Relaxed surfaces of Pd19Au6Pt2O30 (Immm)

Miller indices refer to the conventional cell with roughly a = 29.8 Å, b = 9.2 Å, c = 5.3 Å. A slab's termination, or an adsorbate's site, needn't be the most stable one. Unless it was free, the lattice is the bulk crystal's, which may come from another functional.

A (100) slab (6 Au, 30 O, 19 Pd and 2 Pt atoms), relaxed in r2SCAN:
57
Lattice="5.3485 0 0 0 9.2014 0 0 0 26.4448" pbc="T T F"
O 1.312 1.53 7.141
O 4.037 1.53 7.141
O 1.322 4.601 7.147
O 4.026 4.601 7.147
O 1.312 7.671 7.141
O 4.037 7.671 7.141
Au 0 0 7.213
Au 0 3.063 7.214
Au 0 6.138 7.214
Pd 2.674 1.54 8.612
Pt 2.674 4.601 8.609
Pd 2.674 7.662 8.612
O 1.345 4.601 10.149
O 4.003 4.601 10.149
Pd 0 0 10.192
O 1.337 1.531 10.162
O 4.012 1.531 10.162
Pd 0 3.062 10.185
Pd 0 6.139 10.185
O 1.337 7.67 10.162
O 4.012 7.67 10.162
Pd 2.674 1.534 11.689
Pd 2.674 4.601 11.692
Pd 2.674 7.668 11.689
Pd 0 0 13.222
O 1.337 1.534 13.222
O 4.011 1.534 13.222
Pd 0 3.066 13.222
O 1.338 4.601 13.222
O 4.011 4.601 13.222
Pd 0 6.135 13.222
O 1.337 7.667 13.222
O 4.011 7.667 13.222
Pd 2.674 1.534 14.756
Pd 2.674 4.601 14.753
Pd 2.674 7.668 14.756
Pd 0 0 16.252
O 1.337 1.531 16.283
O 4.012 1.531 16.283
Pd 0 3.062 16.26
O 1.345 4.601 16.296
O 4.003 4.601 16.296
Pd 0 6.139 16.26
O 1.337 7.67 16.283
O 4.012 7.67 16.283
Pd 2.674 1.54 17.832
Pt 2.674 4.601 17.836
Pd 2.674 7.662 17.832
Au 0 0 19.232
Au 0 3.063 19.231
Au 0 6.138 19.231
O 1.312 1.53 19.303
O 4.037 1.53 19.303
O 1.322 4.601 19.298
O 4.026 4.601 19.298
O 1.312 7.671 19.303
O 4.037 7.671 19.303
